Relaxed surfaces of Ni3Cu2Pb (P4/nmm)

Miller indices refer to the conventional cell with roughly a = 3.5 Å, c = 14.0 Å. A slab's termination, or an adsorbate's site, needn't be the most stable one. Unless it was free, the lattice is the bulk crystal's, which may come from another functional.

A (001) slab (4 Cu, 6 Ni and 2 Pb atoms, net moment 3.5 μB), relaxed in r2SCAN:
12
Lattice="3.4929 0 0 0 3.4929 0 0 0 25.9198" pbc="T T F"
Pb 1.746 0 7.234
Cu 0 0 9.46
Cu 1.746 1.746 9.46
Ni 1.746 0 11.241
Ni 0 1.746 11.268
Ni 0 0 12.96
Ni 1.746 1.746 12.96
Ni 1.746 0 14.651
Ni 0 1.746 14.678
Cu 0 0 16.46
Cu 1.746 1.746 16.46
Pb 0 1.746 18.686

A (101) slab (16 Cu, 24 Ni and 8 Pb atoms, net moment 15.4 μB), relaxed in r2SCAN:
48
Lattice="3.4929 0 0 0 14.561 0 0 0 27.9679" pbc="T T F"
Cu 0 10.733 7.218
Ni 1.746 12.344 7.75
Pb 0 7.989 8.171
Ni 0 13.878 8.219
Ni 1.746 0.906 8.626
Cu 1.746 10.085 8.818
Cu 0 2.601 9.002
Pb 1.746 4.737 9.225
Ni 0 11.79 9.38
Ni 1.746 13.428 9.879
Ni 0 0.513 10.275
Cu 0 9.556 10.515
Cu 1.746 2.25 10.698
Ni 1.746 11.298 11.041
Pb 0 6.895 11.491
Ni 0 12.958 11.516
Ni 1.746 0.075 11.982
Cu 1.746 9.07 12.19
Cu 0 1.796 12.423
Ni 0 10.807 12.686
Pb 1.746 3.989 12.845
Ni 1.746 12.494 13.158
Ni 0 14.157 13.631
Cu 0 8.578 13.847
Cu 1.746 1.374 14.12
Ni 1.746 10.356 14.336
Ni 0 12.019 14.81
Pb 0 5.963 15.123
Ni 1.746 13.706 15.282
Cu 1.746 8.157 15.545
Cu 0 0.883 15.778
Ni 0 9.878 15.986
Pb 1.746 3.057 16.477
Ni 1.746 11.556 16.452
Ni 0 13.216 16.927
Cu 0 7.703 17.269
Cu 1.746 0.396 17.453
Ni 1.746 9.44 17.693
Ni 0 11.086 18.089
Ni 1.746 12.724 18.588
Pb 0 5.215 18.743
Cu 1.746 7.352 18.966
Cu 0 14.428 19.149
Ni 0 9.047 19.342
Ni 1.746 10.636 19.749
Pb 1.746 1.963 19.797
Ni 0 12.17 20.218
Cu 1.746 13.781 20.75

A (113) slab (20 Cu, 30 Ni and 10 Pb atoms, net moment 19.8 μB), relaxed in r2SCAN:
60
Lattice="4.9397 0 0 2.4698 15.96 0 0 0 24.3939" pbc="T T F"
Pb 1.235 4.522 7.227
Cu 2.45 2.036 7.495
Cu 4.96 2.036 7.495
Ni 3.705 15.909 7.79
Ni 6.175 15.921 7.807
Pb 3.705 7.226 8.045
Ni 2.469 13.879 7.99
Ni 4.94 13.879 7.99
Ni 3.705 11.83 8.179
Ni 6.175 11.827 8.184
Cu 2.467 9.704 8.28
Cu 4.943 9.704 8.28
Pb 3.705 3.588 9.377
Cu 2.48 0.954 9.724
Cu 4.93 0.954 9.724
Ni 6.175 14.74 9.904
Ni 3.705 14.755 9.909
Ni 2.47 12.64 10.102
Ni 4.94 12.64 10.102
Pb 1.235 5.856 10.237
Ni 3.705 10.524 10.272
Ni 6.175 10.524 10.263
Cu 2.476 8.348 10.362
Cu 4.933 8.348 10.362
Pb 1.235 2.286 11.825
Cu 2.469 15.662 11.882
Cu 4.94 15.662 11.882
Ni 3.705 13.478 12.032
Ni 6.175 13.483 12.04
Ni 2.467 11.373 12.197
Ni 4.942 11.373 12.197
Ni 3.705 9.269 12.362
Ni 6.175 9.264 12.354
Cu 2.469 7.085 12.512
Cu 4.94 7.085 12.512
Pb 3.705 4.501 12.569
Cu 2.476 14.399 14.032
Cu 4.933 14.399 14.032
Ni 3.705 12.223 14.122
Ni 6.175 12.223 14.131
Pb 3.705 0.931 14.157
Ni 2.47 10.107 14.292
Ni 4.94 10.107 14.292
Ni 3.705 7.992 14.485
Ni 6.175 8.007 14.49
Cu 2.46 5.833 14.669
Cu 4.95 5.833 14.669
Pb 1.235 3.199 15.017
Cu 2.467 13.043 16.114
Cu 4.943 13.043 16.114
Ni 3.705 10.917 16.215
Ni 6.175 10.92 16.21
Pb 3.705 15.521 16.349
Ni 2.469 8.868 16.403
Ni 4.94 8.868 16.403
Ni 1.235 6.826 16.587
Ni 3.705 6.838 16.604
Cu 2.49 4.751 16.899
Cu 4.92 4.751 16.899
Pb 3.705 2.265 17.167

A (102) slab (16 Cu, 24 Ni and 8 Pb atoms, net moment 15.1 μB), relaxed in r2SCAN with the first 20 atoms held:
48
Lattice="3.4929 0 0 0 15.7677 0 0 0 28.4822" pbc="T T F"
Cu 1.746 7.213 11.907
Ni 0 11.125 11.893
Cu 1.746 15.038 11.878
Ni 0 8.816 12.7
Ni 1.746 12.661 12.651
Cu 0 14.264 13.444
Cu 0 6.439 13.473
Ni 1.746 10.352 13.458
Pb 0 3.649 14.042
Ni 0 11.876 14.212
Ni 1.746 8.054 14.271
Pb 1.746 0.512 14.44
Cu 1.746 5.665 15.038
Ni 0 9.578 15.024
Cu 1.746 13.491 15.01
Ni 0 7.269 15.831
Ni 1.746 11.113 15.783
Cu 0 4.891 16.604
Ni 1.746 8.804 16.59
Cu 0 12.717 16.575
Cu 0 9.749 7.268
Pb 0 6.927 7.775
Ni 1.746 11.247 8.077
Cu 1.746 8.843 8.745
Ni 0 12.672 8.831
Ni 0 10.402 9.583
Ni 1.746 14.164 9.559
Cu 0 8.018 10.343
Cu 0 15.754 10.29
Ni 1.746 11.912 10.367
Pb 0 5.231 10.839
Ni 1.746 9.606 11.149
Ni 0 13.442 11.081
Pb 1.746 1.981 11.166
Pb 0 2.18 17.316
Ni 0 10.323 17.333
Ni 1.746 6.488 17.401
Pb 1.746 14.698 17.644
Ni 0 8.017 18.115
Cu 1.746 11.911 18.139
Cu 1.746 4.176 18.192
Ni 0 5.765 18.924
Ni 1.746 9.527 18.899
Ni 1.746 7.257 19.651
Cu 0 11.087 19.738
Ni 0 8.683 20.406
Pb 1.746 13.003 20.707
Cu 1.746 10.18 21.214

A (100) slab (12 Cu, 18 Ni and 6 Pb atoms, net moment 11.5 μB), relaxed in r2SCAN:
36
Lattice="3.4929 0 0 0 14.1358 0 0 0 23.1522" pbc="T T F"
Cu 0 10.909 7.122
Pb 1.746 5.644 7.176
Ni 0 0.089 7.328
Ni 1.746 1.754 7.334
Cu 0 3.488 7.296
Ni 1.746 12.6 7.253
Pb 0 8.46 8.668
Cu 1.746 10.669 8.837
Ni 1.746 0.068 9.026
Ni 0 1.763 9.021
Cu 1.746 3.56 9.031
Ni 0 12.478 8.956
Cu 0 10.578 10.616
Ni 0 0.018 10.728
Pb 1.746 5.81 10.693
Ni 1.746 12.415 10.675
Ni 1.746 1.769 10.773
Cu 0 3.553 10.79
Cu 1.746 10.582 12.362
Ni 0 12.366 12.38
Ni 1.746 14.117 12.425
Ni 0 1.721 12.477
Cu 1.746 3.558 12.536
Pb 0 8.326 12.459
Cu 0 10.576 14.121
Ni 1.746 12.373 14.131
Ni 0 14.068 14.127
Ni 1.746 1.658 14.196
Cu 0 3.467 14.315
Pb 1.746 5.676 14.485
Ni 0 12.381 15.818
Ni 1.746 14.046 15.824
Ni 0 1.536 15.899
Cu 1.746 10.648 15.856
Cu 1.746 3.227 16.03
Pb 0 8.492 15.976

A (103) slab (16 Cu, 24 Ni and 8 Pb atoms, net moment 15.1 μB), relaxed in r2SCAN with the first 24 atoms held:
48
Lattice="3.4929 0 0 0 17.5961 0 0 0 28.4111" pbc="T T F"
Cu 1.746 5.423 11.419
Ni 0 11.682 11.711
Ni 0 9.276 12.101
Ni 0 6.86 12.484
Pb 1.746 15.975 12.719
Cu 0 4.383 12.822
Cu 1.746 13.129 12.783
Pb 0 1.537 12.886
Ni 1.746 10.652 13.121
Ni 1.746 8.236 13.504
Ni 1.746 5.83 13.895
Cu 1.746 3.343 14.225
Cu 0 12.089 14.186
Ni 0 9.602 14.517
Ni 0 7.196 14.907
Ni 0 4.78 15.29
Pb 1.746 13.895 15.525
Cu 0 2.303 15.628
Cu 1.746 11.049 15.589
Pb 0 17.053 15.692
Ni 1.746 8.572 15.927
Ni 1.746 6.156 16.31
Ni 1.746 3.75 16.701
Cu 0 10.009 16.992
Pb 0 5.861 7.319
Cu 0 8.742 7.304
Ni 1.746 10.073 8.365
Cu 1.746 7.59 8.595
Ni 0 11.34 9.365
Ni 0 8.967 9.699
Pb 0 3.684 10.04
Cu 0 6.493 10.026
Ni 1.746 12.683 10.357
Ni 1.746 10.319 10.735
Ni 1.746 7.916 11.1
Cu 0 14.126 11.394
Cu 1.746 1.306 17.017
Ni 0 7.516 17.311
Ni 0 5.113 17.677
Ni 0 2.749 18.054
Cu 1.746 8.939 18.386
Pb 1.746 11.748 18.371
Ni 1.746 6.465 18.712
Ni 1.746 4.092 19.046
Cu 0 7.842 19.816
Ni 0 5.358 20.046
Cu 1.746 6.69 21.107
Pb 1.746 9.571 21.092

A (112) slab (20 Cu, 30 Ni and 10 Pb atoms, net moment 19.6 μB), relaxed in r2SCAN:
60
Lattice="4.9397 0 0 0 14.974 0 0 0 26.0564" pbc="T T F"
Cu 2.49 10.974 6.867
Cu 4.919 10.974 6.867
Pb 1.235 8.594 7.009
Ni 1.235 14.703 8.038
Ni 3.705 14.705 8.025
Ni 2.473 12.741 8.493
Ni 4.937 12.741 8.493
Ni 1.235 10.689 8.97
Ni 3.705 10.682 8.966
Pb 1.235 3.422 9.083
Cu 2.476 8.562 9.435
Cu 4.934 8.562 9.435
Cu 0.011 1.03 9.7
Cu 2.459 1.03 9.7
Pb 3.705 6.029 9.654
Ni 1.235 13.861 10.252
Ni 3.705 13.882 10.255
Ni 2.473 11.803 10.771
Ni 4.937 11.803 10.771
Ni 1.235 9.756 11.244
Ni 3.705 9.745 11.25
Pb 3.705 2.745 11.447
Cu 2.477 7.606 11.708
Cu 4.933 7.606 11.708
Cu 2.473 0.13 12.046
Cu 4.936 0.13 12.046
Pb 1.235 5.097 11.985
Ni 1.235 12.967 12.545
Ni 3.705 12.959 12.531
Ni 0 10.9 13.028
Ni 2.469 10.9 13.028
Ni 1.235 8.833 13.512
Ni 3.705 8.842 13.525
Cu 2.473 6.696 14.01
Cu 4.936 6.696 14.01
Pb 1.235 1.73 14.072
Cu 2.477 14.194 14.348
Cu 4.933 14.194 14.348
Pb 3.705 4.082 14.609
Ni 1.235 12.044 14.812
Ni 3.705 12.055 14.806
Ni 2.473 9.997 15.286
Ni 4.937 9.997 15.286
Ni 1.235 7.94 15.804
Ni 3.705 7.918 15.802
Pb 3.705 0.797 16.403
Cu 0.011 5.797 16.356
Cu 2.459 5.797 16.356
Cu 2.476 13.238 16.622
Cu 4.934 13.238 16.622
Pb 1.235 3.405 16.973
Ni 1.235 11.112 17.086
Ni 3.705 11.119 17.09
Ni 2.473 9.06 17.563
Ni 4.937 9.06 17.563
Ni 1.235 7.097 18.019
Ni 3.705 7.096 18.031
Pb 1.235 13.206 19.047
Cu 2.49 10.826 19.189
Cu 4.919 10.826 19.189

A (112) slab (20 Cu, 30 Ni and 10 Pb atoms, net moment 19.6 μB), relaxed in r2SCAN with the first 22 atoms held:
60
Lattice="4.9397 0 0 0 14.974 0 0 0 25.9518" pbc="T T F"
Ni 0 12.53 11.142
Ni 2.47 12.53 11.142
Ni 1.235 10.506 11.743
Ni 3.705 10.517 11.747
Pb 1.235 3.391 11.873
Cu 0 0.861 12.297
Cu 2.47 0.861 12.297
Cu 0 8.41 12.319
Cu 2.47 8.41 12.319
Pb 3.705 5.88 12.743
Ni 1.235 13.727 12.869
Ni 3.705 13.739 12.873
Ni 0 11.715 13.474
Ni 2.47 11.715 13.474
Ni 1.235 9.703 14.079
Ni 3.705 9.691 14.075
Pb 3.705 2.576 14.205
Cu 0 0.046 14.629
Cu 2.47 0.046 14.629
Cu 0 7.595 14.65
Cu 2.47 7.595 14.65
Pb 1.235 5.065 15.074
Pb 1.235 4.928 7.389
Cu 0.013 2.453 7.713
Cu 2.456 2.453 7.713
Cu 0.004 10.322 7.681
Cu 2.466 10.322 7.681
Pb 3.705 7.858 7.823
Ni 1.235 0.383 8.256
Ni 3.705 0.397 8.273
Ni 0.001 13.358 8.784
Ni 2.468 13.358 8.784
Ni 1.235 11.384 9.43
Ni 3.705 11.387 9.438
Pb 3.705 4.261 9.514
Cu 2.477 1.69 10.009
Cu 4.932 1.69 10.009
Cu 2.473 9.26 9.958
Cu 4.937 9.26 9.958
Pb 1.235 6.773 10.221
Ni 3.705 14.537 10.517
Ni 1.235 14.556 10.523
Ni 1.235 12.926 15.186
Ni 3.705 12.928 15.195
Ni 0 10.895 15.79
Ni 2.47 10.895 15.79
Ni 1.235 8.839 16.392
Ni 3.705 8.86 16.397
Pb 1.235 1.624 16.651
Cu 2.477 6.731 17.002
Cu 4.932 6.731 17.002
Cu 2.473 14.135 16.961
Cu 4.936 14.135 16.961
Pb 3.705 4.238 17.191
Ni 1.235 12.074 17.509
Ni 3.705 12.075 17.502
Ni 0 10.106 18.108
Ni 2.47 10.106 18.108
Ni 1.235 8.133 18.621
Ni 3.705 8.129 18.607

A (201) slab (24 Cu, 36 Ni and 12 Pb atoms, net moment 22.7 μB), relaxed in r2SCAN:
72
Lattice="3.4929 0 0 0 28.4866 0 0 0 25.6782" pbc="T T F"
Cu 0 10.879 7.211
Ni 1.746 12.538 7.547
Ni 0 14.13 7.827
Ni 1.746 15.77 8.039
Cu 0 17.485 8.211
Pb 1.746 19.626 8.317
Pb 0 8.275 8.519
Cu 0 24.868 8.825
Cu 1.746 10.434 8.882
Ni 0 12.2 9.228
Ni 1.746 26.537 9.161
Ni 0 28.156 9.449
Ni 1.746 13.894 9.516
Ni 1.746 1.332 9.669
Ni 0 15.57 9.722
Cu 0 3.062 9.849
Cu 1.746 17.344 9.946
Pb 1.746 5.224 9.956
Pb 0 22.243 10.1
Cu 1.746 24.425 10.492
Cu 0 10.124 10.634
Ni 0 26.206 10.832
Ni 1.746 11.921 10.932
Ni 1.746 27.919 11.112
Ni 0 13.626 11.201
Ni 0 1.124 11.335
Ni 1.746 15.355 11.463
Cu 1.746 2.921 11.585
Cu 0 17.119 11.698
Pb 1.746 19.371 11.836
Pb 0 7.64 12.034
Cu 0 24.112 12.25
Cu 1.746 9.874 12.367
Ni 1.746 25.928 12.528
Ni 0 11.641 12.616
Ni 0 27.644 12.794
Ni 1.746 13.373 12.884
Ni 1.746 0.889 13.062
Ni 0 15.089 13.151
Cu 0 2.656 13.312
Cu 1.746 16.904 13.428
Pb 1.746 4.89 13.644
Pb 0 21.646 13.842
Cu 1.746 23.898 13.98
Cu 0 9.609 14.093
Ni 0 25.662 14.215
Ni 1.746 11.406 14.343
Ni 1.746 27.39 14.477
Ni 0 13.097 14.567
Ni 0 0.609 14.746
Ni 1.746 14.811 14.846
Cu 1.746 2.406 15.044
Cu 0 16.592 15.187
Pb 1.746 18.773 15.578
Pb 0 7.306 15.722
Cu 0 23.672 15.733
Cu 1.746 9.468 15.829
Ni 0 11.198 16.01
Ni 1.746 25.447 15.956
Ni 1.746 12.861 16.229
Ni 0 27.122 16.162
Ni 1.746 0.33 16.45
Ni 0 14.48 16.518
Cu 0 2.096 16.796
Cu 1.746 16.149 16.853
Pb 1.746 4.255 17.159
Pb 0 21.391 17.362
Cu 1.746 23.532 17.467
Ni 0 25.247 17.639
Ni 1.746 26.887 17.851
Ni 0 28.478 18.131
Cu 1.746 1.651 18.467

A (111) slab (20 Cu, 30 Ni and 10 Pb atoms, net moment 19.2 μB), relaxed in r2SCAN:
60
Lattice="4.9397 0 0 2.4698 14.35 0 0 0 25.9996" pbc="T T F"
Ni 1.237 1.541 7.412
Ni 3.707 1.536 7.397
Cu 2.465 11.012 7.438
Cu 4.945 11.015 7.435
Pb 3.707 8.592 7.873
Pb 1.237 5.48 8.039
Ni 2.469 14.004 8.162
Ni 4.943 14.004 8.163
Cu 2.465 3.135 8.809
Cu 4.95 3.134 8.812
Ni 3.706 12.186 9.111
Ni 6.176 12.184 9.104
Ni 1.235 1.123 9.711
Ni 3.705 1.142 9.715
Cu 2.473 10.139 9.847
Cu 4.943 10.141 9.843
Pb 3.706 5.113 10.328
Pb 6.174 7.705 10.46
Ni 2.472 13.578 10.634
Ni 4.939 13.578 10.634
Cu 2.474 2.663 11.274
Cu 4.932 2.663 11.278
Ni 3.705 11.625 11.466
Ni 6.175 11.616 11.464
Ni 1.235 0.687 12.157
Ni 3.705 0.667 12.151
Cu 2.465 9.59 12.277
Cu 4.941 9.591 12.272
Pb 1.235 4.633 12.923
Ni 2.471 13.075 13
Ni 4.939 13.075 13
Pb 3.705 7.167 13.077
Cu 2.475 2.209 13.723
Cu 4.939 2.208 13.727
Ni 3.705 11.113 13.843
Ni 6.174 11.132 13.849
Ni 1.235 0.175 14.534
Ni 3.704 0.183 14.535
Cu 2.466 9.136 14.726
Cu 4.948 9.137 14.722
Ni 2.471 12.571 15.365
Ni 4.938 12.571 15.366
Pb 3.705 4.094 15.54
Pb 1.233 6.686 15.672
Cu 2.467 1.66 16.153
Cu 4.936 1.658 16.157
Ni 3.704 10.676 16.289
Ni 6.174 10.657 16.285
Ni 3.704 13.963 16.889
Ni 6.173 13.965 16.895
Cu 2.475 8.665 17.191
Cu 4.93 8.665 17.188
Ni 2.466 12.145 17.837
Ni 4.94 12.145 17.837
Pb 3.703 6.319 17.961
Pb 1.232 3.207 18.127
Cu 2.474 0.788 18.562
Cu 4.935 0.785 18.565
Ni 3.703 10.259 18.588
Ni 6.173 10.264 18.603

A (110) slab (20 Cu, 30 Ni and 10 Pb atoms, net moment 19.2 μB), relaxed in r2SCAN:
60
Lattice="4.9397 0 0 0 14.1358 0 0 0 26.7692" pbc="T T F"
Ni 1.235 12.427 7.363
Ni 3.705 12.417 7.383
Pb 3.705 8.36 7.487
Cu 0.003 3.091 8.31
Cu 2.467 3.091 8.31
Ni 0.002 0.002 8.465
Ni 2.468 0.002 8.465
Cu 2.473 10.598 8.466
Cu 4.937 10.598 8.466
Pb 3.705 5.408 9.163
Pb 1.235 8.34 9.638
Ni 1.235 1.622 9.722
Ni 3.705 1.612 9.731
Ni 1.235 12.384 9.714
Ni 3.705 12.404 9.714
Cu 0 3.495 10.835
Cu 2.47 3.495 10.835
Cu 0.006 10.588 10.963
Cu 2.464 10.588 10.963
Ni 0 14.096 10.968
Ni 2.47 14.096 10.968
Pb 1.235 5.756 11.949
Ni 1.235 1.73 12.148
Ni 3.705 1.719 12.148
Pb 3.705 8.336 12.197
Ni 1.235 12.393 12.185
Ni 3.705 12.373 12.188
Cu 0 3.555 13.327
Cu 2.47 3.555 13.327
Ni 0 0 13.385
Ni 2.469 0 13.385
Cu 0 10.58 13.442
Cu 2.47 10.58 13.442
Ni 1.235 1.743 14.584
Ni 3.705 1.763 14.581
Pb 3.705 5.8 14.572
Ni 1.235 12.406 14.621
Ni 3.705 12.417 14.622
Pb 1.235 8.38 14.82
Ni 0 0.04 15.802
Ni 2.47 0.04 15.802
Cu 0.006 3.548 15.807
Cu 2.464 3.548 15.807
Cu 0 10.641 15.934
Cu 2.47 10.641 15.934
Ni 1.235 12.514 17.047
Ni 3.705 12.524 17.039
Ni 3.705 1.732 17.055
Ni 1.235 1.752 17.055
Pb 1.235 5.796 17.131
Pb 3.705 8.728 17.607
Cu 2.473 3.538 18.303
Cu 4.937 3.538 18.303
Ni 0.002 14.134 18.305
Ni 2.468 14.134 18.305
Cu 0.003 11.045 18.46
Cu 2.467 11.045 18.46
Pb 3.705 5.776 19.282
Ni 1.235 1.709 19.406
Ni 3.705 1.719 19.387
